Relaxed structures: I-42d CuGaSe2(110) on F-43m TbNiSb(110)

2 cells of CuGaSe2(110) on 3 of TbNiSb(110), with [1-10] along [1-1-2]; the film is strained by −0.9% and −2.2% in the plane and +1.2% along its normal. The learned potential PET-MAD placed the film on the substrate, for up to three pairs of terminations. DFT then relaxed up to 6 Å on each side of the interface, with the rest of the substrate held and the rest of the film rigid, and the same atoms of each slab alone.

The interface (24 Cu, 24 Ga, 30 Ni, 30 Sb, 48 Se and 30 Tb atoms), relaxed in r2SCAN+rVV10:
186
Lattice="4.466 6.3159 0 -8.932 6.3159 0 0 0 60.48" pbc="T T F"
Sb -6.699 6.381 7.806
Sb -2.233 6.381 7.806
Sb 2.233 6.381 7.806
Tb -2.236 3.202 7.866
Tb 2.23 3.202 7.866
Tb -2.236 9.518 7.866
Ni -0.003 1.513 8.057
Ni -4.47 7.829 8.057
Ni -0.004 7.829 8.057
Sb -4.468 3.17 10.091
Sb -0.002 3.17 10.091
Ni -2.233 4.714 10.108
Ni 2.233 4.714 10.108
Tb -4.465 6.309 10.114
Tb 0 6.309 10.114
Sb -4.468 9.486 10.091
Ni -2.233 11.03 10.108
Tb -4.465 12.625 10.114
Ni 0 1.579 12.34
Tb -2.233 3.158 12.34
Tb 2.233 3.158 12.34
Sb -6.699 6.316 12.34
Sb -2.233 6.316 12.34
Sb 2.233 6.316 12.34
Ni -4.466 7.895 12.34
Ni 0 7.895 12.34
Tb -2.233 9.474 12.34
Tb 0 0 14.573
Sb -4.466 3.158 14.573
Sb 0 3.158 14.573
Ni -6.699 4.737 14.573
Ni -2.233 4.737 14.573
Ni 2.233 4.737 14.573
Tb -4.466 6.316 14.573
Tb 0 6.316 14.573
Sb -4.466 9.474 14.573
Ni 0 1.579 16.806
Tb -2.233 3.158 16.806
Tb 2.233 3.158 16.806
Sb -6.699 6.316 16.806
Sb -2.233 6.316 16.806
Sb 2.233 6.316 16.806
Ni -4.466 7.895 16.806
Ni 0 7.895 16.806
Tb -2.233 9.474 16.806
Tb 0 0 19.039
Sb -4.466 3.158 19.039
Sb 0 3.158 19.039
Ni -6.699 4.737 19.039
Ni -2.233 4.737 19.039
Ni 2.233 4.737 19.039
Tb -4.466 6.316 19.039
Tb 0 6.316 19.039
Sb -4.466 9.474 19.039
Ni 0 1.579 21.272
Tb -2.233 3.158 21.272
Tb 2.233 3.158 21.272
Sb -6.699 6.316 21.272
Sb -2.233 6.316 21.272
Sb 2.233 6.316 21.272
Ni -4.466 7.895 21.272
Ni 0 7.895 21.272
Tb -2.233 9.474 21.272
Sb 0.002 3.16 23.479
Ni -6.71 4.744 23.478
Ni -2.236 4.744 23.481
Ni 2.231 4.751 23.474
Tb -4.473 6.31 23.526
Tb -0.001 6.319 23.523
Tb 4.451 6.322 23.531
Sb -4.46 9.47 23.457
Sb -0.023 9.472 23.479
Tb -2.245 3.099 25.639
Tb -6.65 9.421 25.641
Ni -4.463 7.854 25.742
Tb -2.287 9.445 25.69
Ni -0.013 1.577 25.828
Sb -6.756 6.304 25.769
Sb -2.214 6.301 25.789
Sb 2.208 6.305 25.803
Ni -0.017 7.88 25.784
Sb -4.448 3.338 27.741
Sb 0.027 3.446 27.68
Ni 2.191 4.7 27.787
Ni -2.317 11.073 27.805
Ni -2.184 4.699 27.856
Sb -4.549 9.533 27.925
Tb -4.532 6.375 28.067
Tb -0.047 0.081 28.278
Tb -0.053 6.551 28.35
Se 2.087 5.645 29.966
Ga -6.62 4.89 30.083
Ga -2.297 5.186 30.08
Se 0.194 2.258 30.185
Cu -4.292 8.368 30.238
Se -1.865 8.629 30.34
Cu -1.954 1.479 30.675
Se -4.522 6.011 30.891
Cu 3.241 5.109 32.022
Se -7.79 5.507 32.24
Se -0.776 5.518 32.186
Ga -7.628 7.896 32.25
Se -5.49 9.021 32.262
Se -3.222 2.517 32.352
Ga -1.017 7.876 32.41
Cu -3.047 4.902 32.486
Cu -6.658 4.887 34.243
Se 2.322 5.635 34.247
Ga -2.095 1.71 34.32
Se 0.184 2.443 34.252
Cu 0.093 4.801 34.348
Se -4.397 5.664 34.326
Ga -4.393 8.095 34.25
Se -2.11 8.826 34.334
Cu 1.194 1.728 36.285
Se -3.248 2.476 36.301
Ga -3.26 4.878 36.288
Ga 3.439 4.878 36.288
Se -7.691 5.665 36.276
Se -0.992 5.665 36.276
Cu -1.039 8.043 36.285
Se -5.481 8.792 36.301
Cu -2.154 1.731 38.288
Se 0.102 2.476 38.276
Ga -6.609 4.878 38.29
Ga 0.09 4.878 38.29
Se -4.341 5.667 38.302
Se 2.358 5.667 38.302
Cu -4.387 8.047 38.288
Se -2.131 8.792 38.276
Ga 1.206 1.72 40.291
Se -3.225 2.507 40.279
Cu -3.272 4.886 40.289
Cu 3.427 4.886 40.289
Se -7.714 5.634 40.304
Se -1.015 5.634 40.304
Ga -1.027 8.036 40.291
Se -5.458 8.823 40.279
Ga -2.143 1.72 42.293
Se 0.125 2.509 42.305
Cu -6.62 4.889 42.291
Cu 0.079 4.889 42.291
Se -4.364 5.634 42.28
Se 2.335 5.634 42.28
Ga -4.376 8.036 42.293
Se -2.108 8.825 42.305
Cu 1.194 1.728 44.292
Se -3.248 2.476 44.307
Ga -3.26 4.878 44.294
Ga 3.439 4.878 44.294
Se -7.691 5.665 44.282
Se -0.992 5.665 44.282
Cu -1.039 8.043 44.292
Se -5.481 8.792 44.307
Cu -2.154 1.731 46.294
Se 0.102 2.476 46.283
Ga -6.609 4.878 46.297
Ga 0.09 4.878 46.297
Se -4.341 5.667 46.309
Se 2.358 5.667 46.309
Cu -4.387 8.047 46.294
Se -2.131 8.792 46.283
Ga 1.211 1.745 48.29
Se -3.21 2.486 48.281
Cu -3.266 4.87 48.29
Cu 3.433 4.87 48.29
Se -7.71 5.652 48.332
Se -1.011 5.652 48.332
Ga -1.022 8.06 48.29
Se -5.443 8.802 48.281
Ga -2.114 1.643 50.29
Se 0.104 2.573 50.261
Se -4.437 5.565 50.267
Se 2.262 5.565 50.267
Ga -4.347 7.959 50.29
Se -2.129 8.889 50.261
Cu -6.86 5.018 50.519
Cu -0.161 5.018 50.519
Ga -2.772 4.685 51.733
Cu -7.414 7.715 51.691
Cu -0.715 7.715 51.691
Ga -5.005 11.001 51.733
Se -3.122 2.406 52.322
Se -5.356 8.722 52.322
Se -7.624 5.642 52.693
Se -0.925 5.642 52.693

The strained slab of I-42d CuGaSe2(110) alone (24 Cu, 24 Ga and 48 Se atoms), relaxed in r2SCAN+rVV10:
96
Lattice="4.466 6.3159 0 -8.932 6.3159 0 0 0 35.84" pbc="T T F"
Se -4.336 5.616 6.52
Se 2.363 5.614 6.519
Se 0.144 2.386 6.886
Se -2.089 8.704 6.885
Cu -1.896 1.36 7.517
Ga -6.187 4.665 7.485
Ga 0.511 4.664 7.485
Cu -4.129 7.679 7.516
Cu -3.572 4.973 8.68
Cu 3.127 4.974 8.68
Se -3.304 2.539 8.949
Ga -7.765 7.927 8.913
Ga -1.067 7.927 8.912
Se -1.164 5.526 8.95
Se -5.537 8.856 8.95
Se -3.396 11.842 8.951
Ga -2.193 1.708 10.925
Se 0.087 2.454 10.93
Cu -6.677 4.832 10.916
Cu 0.022 4.832 10.915
Se -4.423 5.613 10.876
Se 2.276 5.613 10.876
Ga -4.426 8.023 10.925
Se -2.146 8.769 10.93
Cu 1.134 1.691 12.914
Se -3.308 2.439 12.929
Ga -3.32 4.841 12.916
Ga 3.379 4.841 12.916
Se -7.751 5.628 12.904
Se -1.052 5.628 12.904
Cu -1.099 8.007 12.914
Se -5.541 8.755 12.929
Cu -2.215 1.694 14.916
Se 0.042 2.439 14.905
Ga -6.669 4.841 14.918
Ga 0.03 4.841 14.918
Se -4.402 5.63 14.93
Se 2.297 5.63 14.93
Cu -4.448 8.01 14.916
Se -2.191 8.755 14.905
Ga 1.146 1.683 16.919
Se -3.285 2.47 16.907
Cu -3.332 4.849 16.917
Cu 3.367 4.849 16.917
Se -7.774 5.597 16.932
Se -1.075 5.597 16.932
Ga -1.087 7.999 16.919
Se -5.518 8.786 16.907
Ga -2.203 1.683 18.922
Se 0.064 2.472 18.933
Cu -6.68 4.852 18.919
Cu 0.018 4.852 18.919
Se -4.424 5.597 18.908
Se 2.275 5.597 18.908
Ga -4.436 7.998 18.922
Se -2.169 8.788 18.933
Cu 1.134 1.691 20.92
Se -3.308 2.439 20.936
Ga -3.32 4.841 20.922
Ga 3.379 4.841 20.922
Se -7.751 5.628 20.91
Se -1.052 5.628 20.91
Cu -1.099 8.007 20.92
Se -5.541 8.755 20.936
Cu -2.215 1.694 22.922
Se 0.042 2.439 22.911
Ga -6.669 4.841 22.925
Ga 0.03 4.841 22.925
Se -4.402 5.63 22.937
Se 2.297 5.63 22.937
Cu -4.448 8.01 22.922
Se -2.191 8.755 22.911
Ga 1.15 1.708 24.918
Se -3.27 2.449 24.909
Cu -3.326 4.833 24.919
Cu 3.373 4.833 24.919
Ga -1.083 8.023 24.918
Se -5.503 8.765 24.909
Se -7.77 5.615 24.96
Se -1.071 5.615 24.96
Ga -2.174 1.606 26.918
Se 0.044 2.536 26.889
Se -4.497 5.528 26.895
Se 2.202 5.528 26.895
Ga -4.407 7.922 26.918
Se -2.189 8.852 26.889
Cu -6.92 4.981 27.147
Cu -0.222 4.981 27.147
Cu -7.475 7.678 28.319
Cu -0.776 7.678 28.319
Ga -2.832 4.648 28.361
Ga -5.065 10.964 28.361
Se -3.183 2.369 28.95
Se -5.416 8.685 28.95
Se -7.684 5.605 29.321
Se -0.985 5.605 29.321
